Relaxed structures from a DFT study of As on Ga's site at the As core of the 30° Shockley partial in GaAs (F-43m)

They can include metastable forms and reference structures, such as a clean host or a free molecule. Learned potentials proposed many of the starting structures, and made any amorphous part.

The defect in the dipole's cell (As289Ga287, charge +1, net moment 1 μB), relaxed in r2SCAN:
576
Lattice="21.4436 -19.6645 0.9696 20.3312 19.6645 -0.8532 0 0 16.0337" pbc="T T T"
As 12.495 9.406 -0.36
Ga 28.715 10.207 -0.276
As 17.194 6.13 -0.183
As 24.151 6.123 -0.15
Ga 19.515 6.94 -0.15
Ga 26.457 6.933 -0.203
As 19.485 9.393 -0.161
As 26.416 9.39 -0.203
Ga 14.829 10.215 -0.232
Ga 21.8 10.206 -0.154
As 14.853 12.676 -0.205
As 21.917 2.853 -0.072
Ga 17.262 3.679 -0.118
Ga 24.222 3.67 -0.097
As 21.795 12.661 -0.118
Ga 17.183 13.489 -0.13
Ga 24.098 13.482 -0.143
As 24.125 15.934 -0.069
Ga 15.22 0.407 0.049
Ga 22.034 0.402 0.044
As 17.249 15.945 -0.044
Ga 19.577 16.78 -0.016
As 12.969 -0.474 0.138
Ga 26.867 -2.857 0.236
Ga 13.035 -2.937 0.277
As 10.708 -6.352 0.45
As 31.645 -3.585 0.395
Ga 31.625 -6.067 0.495
As 10.749 -3.903 0.492
As 8.246 -7.009 0.662
Ga 6.081 -2.892 0.73
Ga 33.999 -2.806 0.862
As 6.139 -0.425 0.864
Ga 3.898 0.447 0.971
As 41.223 -0.422 1.102
Ga 38.933 0.413 1.161
As 4.221 2.887 1.204
As 34.163 -0.363 1.279
Ga 6.585 3.679 1.266
As 6.64 6.138 1.368
Ga 34.49 3.749 1.504
As 34.529 6.195 1.532
Ga 8.983 6.928 1.556
Ga 11.329 10.254 1.617
As 11.427 2.796 1.681
As 32.191 2.999 1.675
As 13.689 6.126 1.721
Ga 29.908 6.99 1.674
As 29.885 9.438 1.704
As 9.592 -0.657 1.766
Ga 13.744 3.67 1.797
As 27.621 6.136 1.793
Ga 16.017 6.944 1.806
As 15.999 9.4 1.786
As 22.953 9.386 1.847
Ga 18.323 10.213 1.84
Ga 25.259 10.195 1.816
As 18.436 2.858 1.91
As 25.385 2.857 1.911
Ga 20.749 3.671 1.92
Ga 27.682 3.677 1.851
As 20.678 6.122 1.863
Ga 22.99 6.933 1.855
As 25.21 12.647 1.86
As 18.334 12.669 1.877
Ga 20.65 13.489 1.899
As 23.225 -0.418 2.047
As 30.045 -0.407 1.955
Ga 25.526 0.403 2.009
As 20.703 15.945 1.982
Ga 23.015 16.779 1.967
As 16.284 -0.41 2.112
Ga 11.77 0.384 2.075
Ga 18.585 0.413 2.067
As 18.731 -16.787 2.208
Ga 21.041 -15.956 2.175
As 21.108 -13.501 2.248
As 21.051 -3.683 2.187
Ga 16.431 -2.857 2.212
Ga 23.364 -2.869 2.19
Ga 16.503 -12.67 2.308
Ga 23.428 -12.683 2.259
As 16.509 -10.218 2.329
As 23.453 -10.227 2.286
Ga 18.82 -9.404 2.285
Ga 25.779 -9.414 2.33
As 18.8 -6.951 2.268
As 25.773 -6.957 2.304
Ga 14.196 -6.132 2.326
Ga 21.113 -6.135 2.253
As 14.13 -3.691 2.313
As 28.056 -3.678 2.284
Ga 30.376 -2.82 2.321
Ga 28.098 -6.134 2.377
Ga 32.171 0.657 2.377
As 30.451 -10.26 2.483
Ga 11.867 -9.454 2.45
As 32.794 -6.935 2.535
Ga 9.522 -3.031 2.454
As 11.881 -6.978 2.554
Ga 7.152 -6.176 2.703
As 7.215 -3.745 2.693
Ga 35.134 -6.149 2.758
As 35.19 -3.691 2.844
Ga 7.493 0.403 2.754
Ga 37.544 -2.888 2.939
As 2.831 -0.422 2.98
Ga 0.545 0.423 3.038
As 37.79 -0.434 3.148
Ga 35.507 0.368 3.244
As 7.8 2.818 3.26
As 35.617 2.859 3.458
Ga 10.172 3.583 3.608
As 10.166 6.068 3.593
Ga 33.377 6.994 3.553
As 12.495 9.405 3.649
Ga 31.084 3.847 3.69
As 31.05 6.265 3.682
Ga 12.494 6.93 3.699
Ga 28.726 10.219 3.733
As 14.93 2.856 3.846
As 28.843 2.862 3.842
As 17.19 6.126 3.827
Ga 26.463 6.944 3.804
As 19.485 9.393 3.847
As 26.425 9.398 3.805
Ga 14.826 10.221 3.777
As 14.845 12.683 3.807
As 21.92 2.854 3.934
Ga 17.257 3.673 3.895
Ga 24.222 3.669 3.909
As 24.158 6.124 3.856
Ga 19.512 6.938 3.86
Ga 21.8 10.209 3.857
As 21.794 12.666 3.898
Ga 17.175 13.49 3.885
Ga 24.096 13.491 3.885
As 24.165 15.949 3.943
Ga 22.068 0.404 4.041
Ga 28.917 0.38 3.98
As 17.23 15.946 3.977
Ga 19.556 16.778 4
As 19.772 -0.416 4.062
As 26.631 -0.421 4.057
Ga 15.065 0.415 4.087
As 22.184 -16.781 4.173
Ga 17.578 -15.963 4.229
Ga 24.512 -15.95 4.184
As 17.585 -3.687 4.214
As 24.537 -3.691 4.218
Ga 19.889 -2.866 4.182
As 12.738 -0.43 4.201
As 17.642 -13.503 4.295
As 24.586 -13.496 4.266
Ga 19.952 -12.683 4.261
Ga 26.918 -12.686 4.329
As 19.97 -10.226 4.287
As 26.954 -10.225 4.348
Ga 15.355 -9.413 4.342
Ga 22.287 -9.409 4.286
As 15.327 -6.964 4.328
As 22.272 -6.955 4.266
Ga 17.639 -6.138 4.268
Ga 24.594 -6.144 4.292
Ga 12.947 -2.872 4.307
Ga 26.854 -2.866 4.252
As 13.048 -10.226 4.429
As 29.302 -6.934 4.407
As 31.661 -3.583 4.4
Ga 29.288 -9.407 4.459
Ga 10.629 -6.109 4.531
Ga 31.632 -6.066 4.5
As 10.639 -3.645 4.524
As 8.362 -6.994 4.634
Ga 6.144 -2.886 4.752
As 6.409 -0.431 4.829
Ga 34.04 -2.844 4.855
Ga 4.081 0.424 4.944
Ga 32.257 0.652 4.86
As 41.152 -0.422 5.132
Ga 38.864 0.417 5.204
As 4.247 2.877 5.203
As 34.38 -0.429 5.274
Ga 6.596 3.676 5.26
As 6.649 6.137 5.363
Ga 34.51 3.757 5.481
As 34.534 6.201 5.537
As 32.229 2.979 5.639
Ga 8.988 6.929 5.556
Ga 11.329 10.257 5.625
As 11.388 2.789 5.715
As 13.678 6.115 5.735
Ga 29.901 7.002 5.713
As 29.887 9.442 5.721
Ga 13.727 3.654 5.816
Ga 27.672 3.681 5.829
As 27.616 6.138 5.801
Ga 16.011 6.938 5.815
As 15.996 9.395 5.792
Ga 18.322 10.209 5.849
Ga 25.262 10.197 5.822
As 30.246 -0.35 5.948
As 18.442 2.859 5.916
As 25.377 2.855 5.92
Ga 20.753 3.672 5.927
As 20.682 6.123 5.87
Ga 22.994 6.934 5.86
As 22.956 9.386 5.855
As 25.244 12.647 5.863
As 18.333 12.665 5.885
Ga 20.648 13.489 5.91
Ga 18.601 0.411 6.039
Ga 25.487 0.401 6.047
As 20.709 15.945 5.982
Ga 23.02 16.787 5.963
As 16.308 -0.418 6.059
As 23.197 -0.422 6.074
As 18.716 -16.785 6.22
Ga 21.031 -15.954 6.186
As 21.046 -3.685 6.201
Ga 16.42 -2.867 6.206
Ga 23.358 -2.872 6.202
As 21.104 -13.499 6.258
Ga 16.506 -12.666 6.313
Ga 23.423 -12.675 6.269
As 16.506 -10.215 6.34
As 23.455 -10.22 6.293
Ga 18.817 -9.403 6.295
Ga 25.782 -9.407 6.34
As 18.791 -6.951 6.277
As 25.783 -6.948 6.31
Ga 14.165 -6.155 6.334
Ga 21.106 -6.137 6.262
As 14.125 -3.705 6.283
As 28.08 -3.659 6.288
Ga 30.405 -2.783 6.319
Ga 11.627 0.392 6.274
Ga 11.871 -9.447 6.439
As 11.868 -7.004 6.431
Ga 28.111 -6.121 6.382
As 30.453 -10.26 6.488
As 32.79 -6.932 6.546
Ga 9.508 -2.992 6.646
Ga 7.209 -6.207 6.665
As 7.216 -3.769 6.73
Ga 35.129 -6.145 6.778
As 35.174 -3.686 6.88
As 2.867 -0.413 6.921
Ga 37.523 -2.875 6.961
Ga 0.577 0.425 6.995
Ga 7.345 0.444 6.956
As 37.705 -0.415 7.204
As 9.513 -0.602 7.261
Ga 35.41 0.447 7.334
As 7.758 2.859 7.29
As 35.6 2.906 7.477
Ga 10.148 3.608 7.631
As 10.156 6.085 7.605
Ga 33.372 6.992 7.563
Ga 31.086 3.728 7.676
As 31.07 6.183 7.679
Ga 12.49 6.937 7.708
As 12.494 9.409 7.657
Ga 28.717 10.224 7.737
As 28.815 2.886 7.84
As 17.197 6.135 7.834
Ga 26.456 6.934 7.814
As 26.423 9.387 7.813
Ga 14.829 10.217 7.785
As 14.851 12.677 7.814
Ga 29.004 0.44 7.913
As 14.952 2.855 7.852
As 21.916 2.852 7.945
Ga 17.266 3.685 7.899
Ga 24.221 3.669 7.92
As 24.151 6.122 7.867
Ga 19.518 6.943 7.867
As 19.487 9.396 7.856
Ga 21.802 10.208 7.864
As 21.8 12.663 7.903
Ga 17.18 13.491 7.89
Ga 24.106 13.481 7.88
As 26.704 -0.409 8.033
As 17.247 15.946 7.974
As 24.131 15.935 7.95
Ga 19.575 16.782 8.003
As 19.73 -0.414 8.079
Ga 15.22 0.419 8.067
Ga 22.032 0.4 8.061
As 22.191 -16.78 8.172
Ga 17.579 -15.958 8.245
Ga 24.519 -15.951 8.183
As 17.569 -3.683 8.222
As 24.547 -3.684 8.223
Ga 19.875 -2.864 8.19
As 12.973 -0.452 8.156
As 17.641 -13.5 8.304
As 24.589 -13.497 8.266
Ga 19.952 -12.681 8.27
Ga 26.923 -12.694 8.332
As 19.974 -10.225 8.293
Ga 22.29 -9.407 8.294
As 15.319 -6.958 8.335
As 22.282 -6.953 8.268
Ga 17.628 -6.135 8.278
Ga 24.602 -6.138 8.296
Ga 12.989 -2.91 8.3
Ga 26.867 -2.857 8.252
As 13.031 -10.22 8.439
As 26.955 -10.231 8.355
Ga 15.342 -9.411 8.352
As 29.298 -6.937 8.417
As 31.645 -3.584 8.412
Ga 29.287 -9.411 8.466
Ga 10.723 -6.3 8.476
Ga 31.625 -6.066 8.512
As 10.759 -3.892 8.496
As 8.389 -7.006 8.629
Ga 6.089 -2.893 8.749
Ga 33.999 -2.804 8.879
As 6.136 -0.421 8.884
Ga 3.897 0.449 8.989
As 41.222 -0.42 9.12
Ga 38.932 0.414 9.179
As 4.218 2.889 9.222
As 34.163 -0.361 9.296
Ga 6.578 3.692 9.285
As 6.637 6.147 9.386
Ga 34.49 3.747 9.52
As 34.53 6.191 9.547
Ga 8.983 6.931 9.574
Ga 11.329 10.255 9.635
As 11.43 2.813 9.699
As 32.19 3 9.694
As 13.691 6.133 9.738
Ga 29.908 6.994 9.69
As 29.892 9.436 9.714
As 9.583 -0.612 9.784
Ga 13.747 3.679 9.813
As 27.623 6.135 9.809
Ga 16.02 6.948 9.823
As 16 9.404 9.803
Ga 25.268 10.202 9.825
As 18.437 2.86 9.926
As 25.385 2.856 9.927
Ga 20.75 3.673 9.937
Ga 27.682 3.677 9.867
As 20.681 6.125 9.88
Ga 22.994 6.937 9.871
As 22.96 9.39 9.863
Ga 18.325 10.215 9.857
As 18.335 12.671 9.895
As 25.261 12.654 9.862
Ga 20.652 13.49 9.915
As 30.045 -0.407 9.972
Ga 25.526 0.403 10.025
As 20.704 15.946 9.999
Ga 23.017 16.78 9.981
As 16.285 -0.412 10.126
As 23.225 -0.418 10.063
Ga 11.769 0.403 10.088
Ga 18.584 0.413 10.083
As 18.729 -16.786 10.224
Ga 21.041 -15.955 10.192
As 21.052 -3.683 10.201
Ga 16.421 -2.862 10.226
Ga 23.365 -2.868 10.206
As 21.107 -13.5 10.265
Ga 16.502 -12.671 10.323
Ga 23.428 -12.682 10.276
As 16.51 -10.22 10.34
As 23.453 -10.226 10.302
Ga 18.82 -9.405 10.299
Ga 25.778 -9.414 10.347
As 18.811 -6.953 10.269
As 25.772 -6.957 10.32
Ga 21.12 -6.135 10.263
As 14.126 -3.701 10.313
As 28.056 -3.678 10.3
Ga 30.376 -2.82 10.338
Ga 14.168 -6.152 10.35
Ga 28.097 -6.135 10.393
Ga 9.549 -2.998 10.419
Ga 32.171 0.658 10.394
As 30.451 -10.258 10.5
Ga 11.876 -9.445 10.474
As 11.873 -7.001 10.488
As 32.793 -6.933 10.553
Ga 7.229 -6.195 10.645
As 7.249 -3.753 10.693
Ga 35.133 -6.147 10.776
Ga 7.491 0.422 10.767
As 35.189 -3.69 10.861
Ga 37.543 -2.887 10.957
As 2.83 -0.421 10.998
Ga 0.545 0.424 11.056
As 37.79 -0.433 11.165
Ga 35.507 0.368 11.262
As 7.796 2.831 11.276
As 35.617 2.859 11.476
Ga 10.17 3.587 11.625
As 10.165 6.071 11.611
Ga 33.383 6.986 11.573
Ga 31.084 3.851 11.709
As 31.051 6.269 11.7
Ga 12.494 6.932 11.717
As 12.495 9.406 11.667
Ga 28.734 10.223 11.735
As 17.191 6.127 11.843
Ga 26.466 6.947 11.818
As 26.432 9.401 11.818
Ga 14.826 10.222 11.795
As 14.844 12.684 11.824
As 14.931 2.857 11.861
As 28.843 2.864 11.859
Ga 17.259 3.675 11.91
Ga 24.224 3.672 11.926
As 24.161 6.126 11.873
Ga 19.514 6.94 11.876
As 19.488 9.395 11.863
Ga 21.804 10.211 11.87
As 21.81 12.668 11.907
Ga 17.175 13.491 11.901
Ga 24.12 13.49 11.878
Ga 28.917 0.381 11.997
As 21.922 2.856 11.951
As 17.231 15.946 11.994
As 24.174 15.948 11.952
Ga 19.556 16.778 12.016
As 19.775 -0.413 12.077
As 26.631 -0.421 12.074
Ga 15.068 0.416 12.098
Ga 22.07 0.406 12.057
As 22.183 -16.78 12.19
Ga 17.578 -15.962 12.247
Ga 24.511 -15.949 12.202
As 17.592 -3.686 12.224
As 24.537 -3.691 12.234
Ga 19.894 -2.863 12.196
As 12.742 -0.431 12.208
As 17.642 -13.503 12.311
As 24.585 -13.495 12.284
Ga 19.952 -12.682 12.278
As 19.97 -10.225 12.303
Ga 22.288 -9.409 12.302
As 15.375 -6.968 12.313
As 22.274 -6.954 12.282
Ga 17.672 -6.136 12.273
Ga 24.594 -6.144 12.309
Ga 12.954 -2.874 12.3
Ga 26.855 -2.865 12.269
Ga 26.917 -12.685 12.35
As 13.06 -10.239 12.441
As 26.953 -10.224 12.367
Ga 15.364 -9.416 12.357
As 29.301 -6.933 12.425
As 31.661 -3.582 12.417
Ga 29.287 -9.406 12.477
Ga 10.668 -6.123 12.452
Ga 31.63 -6.065 12.518
As 10.648 -3.655 12.503
As 8.392 -6.991 12.634
Ga 6.157 -2.894 12.736
As 6.414 -0.436 12.836
Ga 34.04 -2.843 12.872
Ga 32.257 0.652 12.878
Ga 4.085 0.421 12.96
As 41.151 -0.422 13.149
Ga 38.863 0.417 13.221
As 4.249 2.876 13.22
As 34.38 -0.429 13.292
Ga 6.598 3.674 13.28
As 6.649 6.135 13.384
Ga 34.512 3.754 13.501
As 34.537 6.198 13.558
Ga 8.988 6.929 13.575
Ga 11.329 10.256 13.642
As 11.386 2.777 13.732
As 32.229 2.979 13.656
Ga 29.906 7.014 13.731
As 29.894 9.463 13.736
Ga 13.725 3.647 13.831
Ga 27.675 3.686 13.846
As 13.677 6.11 13.751
As 27.621 6.146 13.817
Ga 16.009 6.935 13.831
As 15.996 9.394 13.808
Ga 25.263 10.193 13.831
As 18.443 2.861 13.932
As 25.38 2.859 13.937
Ga 20.755 3.673 13.944
As 20.683 6.125 13.886
Ga 22.994 6.934 13.876
As 22.956 9.387 13.87
Ga 18.322 10.208 13.864
As 25.244 12.644 13.875
As 18.338 12.664 13.898
Ga 20.654 13.488 13.917
As 30.246 -0.349 13.966
As 20.712 15.944 13.995
Ga 23.024 16.785 13.972
As 16.314 -0.413 14.071
As 23.199 -0.42 14.09
Ga 18.607 0.415 14.055
Ga 25.489 0.404 14.064
As 18.716 -16.784 14.237
Ga 21.031 -15.953 14.204
As 21.049 -3.684 14.217
Ga 16.44 -2.858 14.218
Ga 23.361 -2.87 14.219
As 21.103 -13.498 14.275
Ga 16.509 -12.667 14.332
Ga 23.423 -12.675 14.287
As 23.454 -10.219 14.311
Ga 18.822 -9.402 14.313
As 11.988 -7.005 14.31
As 18.801 -6.949 14.295
As 25.781 -6.948 14.329
Ga 14.265 -6.138 14.317
Ga 21.113 -6.136 14.281
As 14.145 -3.7 14.279
As 28.079 -3.658 14.305
Ga 30.404 -2.783 14.336
Ga 11.63 0.375 14.282
As 16.512 -10.216 14.357
Ga 11.89 -9.455 14.447
Ga 25.781 -9.406 14.359
Ga 28.109 -6.12 14.401
As 30.453 -10.26 14.507
As 32.79 -6.933 14.564
Ga 7.202 -6.199 14.638
Ga 9.503 -3.038 14.612
As 7.205 -3.77 14.738
Ga 35.129 -6.146 14.795
As 35.174 -3.687 14.897
As 2.87 -0.415 14.936
Ga 37.523 -2.876 14.977
Ga 0.578 0.424 15.012
Ga 7.357 0.419 14.966
As 37.706 -0.416 15.221
As 9.526 -0.651 15.27
As 7.765 2.84 15.305
Ga 35.41 0.446 15.352
As 35.601 2.905 15.497
Ga 10.15 3.601 15.648
As 10.156 6.079 15.622
Ga 33.373 6.993 15.581
Ga 31.087 3.729 15.692
As 31.071 6.186 15.696
Ga 12.49 6.933 15.725
Ga 29.004 0.441 15.93
As 14.947 2.845 15.868
As 28.816 2.888 15.857
As 26.704 -0.408 16.05
As 19.731 -0.412 16.096
As 22.192 -16.781 16.189
Ga 24.52 -15.953 16.199
As 17.573 -3.68 16.239
As 24.547 -3.683 16.241
Ga 19.881 -2.861 16.208
Ga 17.58 -15.958 16.263
As 17.642 -13.5 16.324
As 24.589 -13.499 16.284
Ga 19.953 -12.681 16.289
As 19.974 -10.224 16.313
Ga 22.291 -9.406 16.313
As 22.28 -6.952 16.292
Ga 17.645 -6.132 16.299
Ga 24.6 -6.137 16.317
Ga 26.924 -12.696 16.351
As 26.955 -10.232 16.373
Ga 15.353 -9.413 16.37
As 15.335 -6.958 16.352
As 29.297 -6.937 16.434
As 13.037 -10.211 16.456
Ga 29.286 -9.411 16.483
